Relaxed structures: NiPtAuZn

In NiPtAuZn, the spins of the Ni atoms were started parallel, alternating in sign from one plane of Ni to the next, or absent. The atoms, the lattice and the sizes of the moments relaxed in each state.

NiPtAuZn (P4/mmm), spins ferromagnetic, relaxed in r2SCAN (VASP):
{"group": "P4/mmm", "cell": {"a": 3.951, "c": 7.27}, "sites": [["Au", "2e", 0, 0.5, 0.5], ["Ni", "2g", 0, 0, 0.2418], ["Pt", "2f", 0, 0.5, 0], ["Zn", "2h", 0.5, 0.5, 0.2382]]}

NiPtAuZn (P4/mmm), spins ferromagnetic, relaxed in PBEsol (GPAW):
{"group": "P4/mmm", "cell": {"a": 3.925, "c": 7.245}, "sites": [["Au", "2e", 0, 0.5, 0.5], ["Ni", "2g", 0, 0, 0.2408], ["Pt", "2f", 0, 0.5, 0], ["Zn", "2h", 0.5, 0.5, 0.2391]]}

NiPtAuZn (P4/mmm), spins ferromagnetic, relaxed in optPBE-vdW (VASP):
{"group": "P4/mmm", "cell": {"a": 3.994, "c": 7.419}, "sites": [["Au", "2e", 0, 0.5, 0.5], ["Ni", "2g", 0, 0, 0.2411], ["Pt", "2f", 0, 0.5, 0], ["Zn", "2h", 0.5, 0.5, 0.238]]}

NiPtAuZn (P4/mmm), no spin, relaxed in r2SCAN (VASP):
{"group": "P4/mmm", "cell": {"a": 3.948, "c": 7.257}, "sites": [["Au", "2e", 0, 0.5, 0.5], ["Ni", "2g", 0, 0, 0.2418], ["Pt", "2f", 0, 0.5, 0], ["Zn", "2h", 0.5, 0.5, 0.2386]]}

NiPtAuZn (P4/mmm), no spin, relaxed in PBEsol (GPAW):
{"group": "P4/mmm", "cell": {"a": 3.926, "c": 7.239}, "sites": [["Au", "2e", 0, 0.5, 0.5], ["Ni", "2g", 0, 0, 0.2411], ["Pt", "2f", 0, 0.5, 0], ["Zn", "2h", 0.5, 0.5, 0.2391]]}

NiPtAuZn (P4/mmm), no spin, relaxed in optPBE-vdW (VASP):
{"group": "P4/mmm", "cell": {"a": 3.997, "c": 7.403}, "sites": [["Au", "2e", 0, 0.5, 0.5], ["Ni", "2g", 0, 0, 0.2414], ["Pt", "2f", 0, 0.5, 0], ["Zn", "2h", 0.5, 0.5, 0.2381]]}
